Relaxed point defects in BaPdS (I4/mmm)

Each is one defect in a periodic cell, named by the atoms that it adds and removes. Nearby atoms may have rearranged, and its site needn't be the most stable one. Unless it was free, the lattice is the bulk crystal's, which may come from another functional.

One S vacancy (Ba20Pd20S19), relaxed in r2SCAN:
59
Lattice="0 10.6174 0 -10.6174 0 0 15.9261 -15.9261 15.3662" pbc="T T T"
S -3.285 0 0
Pd -8.738 1.325 0
Pd -1.578 1.596 0
Ba -5.41 2.281 0
S -10.401 3.075 0
Ba -8.323 5.309 0
Ba -2.094 5.309 0
S -10.401 7.542 0
Ba -5.41 8.336 0
Pd -1.578 9.022 0
Pd -8.738 9.292 0
Ba -7.586 0 2.911
S -5.298 -2.037 3.045
S -5.298 2.037 3.045
Pd -3.606 3.62 3.035
Pd -3.606 6.998 3.035
Ba 0.023 -3.019 3.093
Ba -3.022 0 3.058
Ba 0.023 3.019 3.093
Pd -6.984 3.623 3.065
S -2.024 5.309 3.081
S 2.051 5.309 3.081
Pd -6.984 6.994 3.065
Ba 5.248 -2.258 6.111
Pd 1.631 -1.696 6.12
S -3.314 0 6.127
S 3.194 0 6.057
Pd 1.631 1.696 6.12
Ba 5.248 2.258 6.111
Ba -2.319 -5.309 6.176
Ba 2.223 -5.309 6.174
S -0.055 -3.277 6.175
Pd -1.739 -1.694 6.156
Pd -1.739 1.694 6.156
S -0.055 3.277 6.175
S 5.254 -8.586 9.191
Pd 3.569 -7.003 9.21
Pd 6.939 -7.004 9.246
S 1.995 -5.309 9.239
Pd 3.569 -3.615 9.21
Pd 6.939 -3.613 9.246
S 5.254 -2.032 9.191
Ba 2.99 0 9.19
Ba 7.532 0 9.192
Ba -0.061 -7.567 9.255
S 8.502 -5.309 9.309
Ba -0.061 -3.05 9.255
Pd 8.942 -12.303 12.301
Pd 12.32 -12.306 12.331
S 3.285 -10.617 12.285
S 7.36 -10.617 12.285
Pd 8.942 -8.932 12.301
Pd 12.32 -8.929 12.331
Ba 5.332 -8.327 12.274
S 10.628 -7.346 12.322
Ba 2.287 -5.309 12.308
S 10.628 -3.271 12.322
Ba 5.332 -2.29 12.274
Ba 8.34 -5.309 12.455
